Relaxed structures from a DFT study of the Frank partial of interstitial type in AlAs (F-43m)

They can include metastable forms and reference structures, such as a clean host or a free molecule. Learned potentials proposed many of the starting structures, and made any amorphous part.

A clean dipole's atoms and cell (156 Al and 156 As atoms), relaxed in r2SCAN:
312
Lattice="20.8805 -21.3671 0.0628 20.8859 21.3671 0.2172 0 0 8.0323" pbc="T T T"
As 8.182 -8.254 0.033
Al 5.764 -4.43 0.037
As 5.694 -2.013 0.049
Al 3.443 -1.2 0.05
Al 22.09 -19.289 0.134
As 21.966 -16.84 0.117
Al 17.458 -16.061 0.12
Al 24.257 -16.042 0.112
As 17.373 -13.632 0.094
Al 19.66 -12.753 0.096
As 12.697 -10.849 0.062
Al 14.951 -9.765 0.073
Al 10.437 -7.185 0.05
As 3.463 1.228 0.059
Al 33.777 -4.077 0.238
Al 28.994 10.658 0.247
As 22.103 12.712 0.199
Al 24.41 13.56 0.222
Al 17.516 13.669 0.174
As 24.398 16.005 0.242
As 17.558 16.098 0.214
Al 19.884 16.86 0.232
Al 31.319 4.361 0.267
As 36.085 4.424 0.337
As 31.316 6.851 0.269
Al 33.536 8.049 0.292
As 20.008 19.304 0.275
As 33.99 -1.693 0.424
Al 38.622 -1.207 0.36
As 38.619 1.217 0.389
Al 36.362 2.037 0.447
Al 32.239 -0.003 0.783
As 9.192 -1.659 1.312
As 30.136 -0.841 1.808
Al 9.222 -4.048 1.93
As 6.999 -5.121 2.023
Al 30.239 -3.368 1.981
Al 6.859 -1.081 1.953
As 23.161 -0.433 2.04
Al 11.21 -0.253 1.971
Al 25.529 0.368 1.998
As 21.031 -20.152 2.146
As 18.586 -16.861 2.132
Al 20.859 -16.011 2.127
As 13.895 -13.927 2.081
As 27.695 -13.759 2.115
As 20.808 -13.561 2.108
Al 16.163 -12.929 2.097
Al 23.116 -12.758 2.108
As 30.082 -10.745 2.114
As 16.162 -10.474 2.08
As 23.107 -10.304 2.098
Al 11.517 -10.212 2.092
Al 25.45 -9.576 2.101
Al 18.451 -9.521 2.088
As 32.477 -7.819 2.095
As 11.593 -7.746 2.107
As 25.459 -7.112 2.089
As 18.46 -7.045 2.078
Al 13.8 -6.564 2.078
Al 27.827 -6.451 2.094
Al 20.789 -6.187 2.082
As 13.823 -4.063 2.085
As 27.851 -3.963 2.066
As 20.804 -3.71 2.071
Al 16.07 -2.975 2.078
Al 23.165 -2.914 2.065
As 2.46 -2.074 2.095
As 16.013 -0.447 2.087
Al 18.379 0.41 2.079
As 6.83 1.28 2.062
As 9.966 1.83 2.05
Al 4.56 2.045 2.068
As 18.407 2.901 2.084
As 25.603 2.861 2.096
Al 20.799 3.687 2.095
Al 27.974 3.718 2.129
As 11.287 3.89 2.064
Al 13.744 4.011 2.072
As 4.475 4.485 2.058
Al 6.8 5.174 2.059
As 20.849 6.161 2.123
As 13.789 6.558 2.072
Al 23.208 6.972 2.149
Al 16.17 7.192 2.1
Al 9.18 8.182 2.057
As 16.225 9.672 2.118
Al 11.606 11.071 2.055
Al 14.009 13.979 2.139
As 34.924 -4.959 2.247
As 27.939 6.253 2.187
As 23.248 9.444 2.179
Al 18.592 10.337 2.151
Al 25.568 10.323 2.21
As 18.635 12.791 2.183
As 25.6 12.793 2.228
Al 20.967 13.554 2.21
Al 27.859 13.809 2.247
As 20.992 16.003 2.243
Al 37.317 -4.417 2.285
As 32.627 3.932 2.295
Al 34.851 5.019 2.334
Al 30.121 7.511 2.271
As 30.187 9.984 2.265
Al 23.29 16.843 2.259
Al 21.074 20.14 2.304
As 37.506 -2.008 2.362
Al 35.263 -1.139 2.424
Al 39.661 2.067 2.392
As 35.326 1.242 2.466
Al 32.953 1.584 2.729
Al 29.079 0.257 3.876
As 8.171 -8.213 4.049
As 31.35 -4.37 4.02
As 26.706 -0.497 3.985
Al 22.101 -19.306 4.15
As 21.973 -16.852 4.133
Al 17.453 -16.06 4.136
Al 24.26 -16.042 4.128
As 17.369 -13.63 4.11
As 24.244 -13.598 4.118
Al 26.578 -12.894 4.12
Al 19.657 -12.749 4.113
As 12.731 -10.899 4.078
As 26.582 -10.448 4.111
As 19.634 -10.293 4.1
Al 14.963 -9.773 4.09
Al 28.951 -9.842 4.119
Al 21.956 -9.468 4.104
As 28.95 -7.382 4.107
As 15.004 -7.292 4.081
Al 10.356 -6.989 4.066
As 21.965 -7.001 4.093
Al 31.34 -6.859 4.089
Al 17.273 -6.268 4.087
Al 24.317 -6.235 4.094
As 10.363 -4.464 4.066
Al 5.846 -4.407 4.054
As 17.28 -3.77 4.08
As 24.349 -3.754 4.076
Al 12.595 -3.316 4.073
Al 26.725 -3.016 4.066
Al 19.614 -2.898 4.08
As 5.986 -1.983 4.066
Al 3.635 -1.219 4.066
As 12.438 -0.819 4.072
As 19.598 -0.413 4.073
Al 14.737 0.352 4.076
Al 21.968 0.391 4.059
As 3.48 1.209 4.075
Al 8.24 1.937 4.07
As 14.794 2.943 4.08
As 22.01 2.869 4.099
As 29.209 2.88 4.13
Al 17.2 3.739 4.092
Al 24.391 3.682 4.11
As 7.899 4.345 4.066
Al 10.238 4.905 4.07
As 17.288 6.245 4.108
Al 19.666 6.992 4.132
As 10.319 7.316 4.067
Al 12.729 7.626 4.077
As 12.741 10.11 4.071
Al 15.123 10.627 4.124
As 24.402 6.165 4.155
Al 26.736 7.052 4.194
As 19.732 9.464 4.159
As 26.762 9.551 4.22
Al 22.076 10.259 4.187
As 22.118 12.722 4.215
As 15.138 13.075 4.15
Al 24.43 13.577 4.238
Al 17.511 13.666 4.19
As 17.547 16.094 4.231
Al 19.869 16.856 4.248
Al 33.78 -4.075 4.254
Al 31.321 4.352 4.284
As 31.319 6.838 4.286
Al 33.549 8.015 4.309
Al 28.994 10.684 4.263
As 24.454 16.031 4.258
As 19.959 19.3 4.291
As 33.999 -1.692 4.441
Al 38.588 -1.203 4.377
As 38.61 1.221 4.406
As 36.076 4.433 4.353
Al 36.355 2.046 4.464
Al 32.245 -0.002 4.799
As 30.14 -0.84 5.823
As 11.593 -7.746 6.03
Al 30.24 -3.367 5.997
As 2.46 -2.074 6.036
Al 25.528 0.368 6.016
As 18.586 -16.861 6.145
Al 20.859 -16.011 6.136
As 13.895 -13.927 6.113
As 27.695 -13.759 6.128
As 20.808 -13.561 6.121
Al 16.164 -12.929 6.116
Al 23.116 -12.758 6.124
As 30.082 -10.745 6.131
As 16.162 -10.474 6.104
As 23.107 -10.304 6.113
Al 11.516 -10.211 6.056
Al 25.45 -9.576 6.117
Al 18.451 -9.521 6.108
As 32.477 -7.819 6.112
As 25.46 -7.112 6.104
As 18.46 -7.045 6.1
Al 13.799 -6.564 6.08
Al 27.827 -6.451 6.11
Al 20.789 -6.187 6.101
As 6.999 -5.121 6.086
As 13.823 -4.063 6.063
As 27.851 -3.963 6.081
As 20.804 -3.71 6.092
Al 16.07 -2.974 6.079
Al 23.165 -2.914 6.083
As 16.013 -0.446 6.064
As 23.161 -0.433 6.061
Al 18.379 0.41 6.072
As 6.83 1.28 6.08
As 9.966 1.829 6.09
Al 4.56 2.044 6.08
As 18.407 2.901 6.098
As 25.603 2.861 6.113
Al 20.799 3.687 6.109
Al 27.974 3.718 6.145
As 11.286 3.89 6.077
Al 13.744 4.011 6.086
As 4.475 4.485 6.075
Al 6.8 5.174 6.072
As 20.849 6.161 6.139
As 13.789 6.558 6.088
Al 16.17 7.192 6.115
Al 9.18 8.182 6.074
As 16.225 9.672 6.133
Al 11.606 11.071 6.072
As 21.032 -20.152 6.16
Al 9.223 -4.049 6.2
Al 6.86 -1.081 6.179
Al 11.211 -0.253 6.17
As 27.939 6.254 6.202
Al 23.208 6.972 6.164
As 23.248 9.444 6.195
Al 18.592 10.337 6.166
Al 25.568 10.323 6.227
As 18.635 12.791 6.197
As 25.6 12.793 6.25
Al 20.967 13.554 6.222
Al 14.009 13.979 6.156
As 34.924 -4.959 6.265
Al 37.317 -4.417 6.304
As 32.627 3.932 6.315
Al 30.121 7.511 6.28
As 30.186 9.984 6.27
Al 27.859 13.809 6.281
As 20.992 16.003 6.25
Al 23.29 16.843 6.259
Al 21.075 20.14 6.279
As 37.506 -2.008 6.392
Al 35.263 -1.139 6.448
Al 39.662 2.067 6.405
Al 34.851 5.019 6.36
As 35.325 1.242 6.484
As 9.193 -1.66 6.823
Al 32.953 1.584 6.75
Al 29.081 0.259 7.891
As 31.348 -4.371 8.036
As 26.709 -0.496 8
As 24.243 -13.599 8.134
Al 26.578 -12.898 8.136
As 26.581 -10.451 8.128
As 19.638 -10.296 8.116
Al 28.95 -9.843 8.135
Al 21.958 -9.469 8.12
As 28.948 -7.383 8.123
As 14.987 -7.284 8.097
As 21.968 -7.002 8.109
Al 31.339 -6.861 8.105
Al 17.263 -6.264 8.103
Al 24.319 -6.235 8.11
As 10.567 -4.766 8.083
As 17.264 -3.765 8.096
As 24.352 -3.754 8.092
Al 12.659 -3.349 8.09
Al 26.727 -3.016 8.082
Al 19.603 -2.897 8.096
As 12.644 -0.805 8.088
As 19.575 -0.411 8.089
Al 14.845 0.376 8.092
Al 21.954 0.389 8.076
Al 8.226 1.958 8.086
As 22.006 2.867 8.115
As 29.209 2.883 8.146
As 14.81 2.957 8.096
Al 17.208 3.749 8.108
Al 24.388 3.679 8.126
As 7.898 4.363 8.083
Al 10.239 4.905 8.086
As 17.292 6.251 8.124
Al 19.668 6.993 8.148
As 10.322 7.317 8.083
Al 12.732 7.628 8.093
As 12.743 10.112 8.087
Al 15.125 10.629 8.14
As 24.399 6.162 8.172
Al 26.734 7.045 8.21
As 19.728 9.463 8.175
As 26.759 9.542 8.236
Al 22.071 10.253 8.203
As 15.142 13.078 8.166
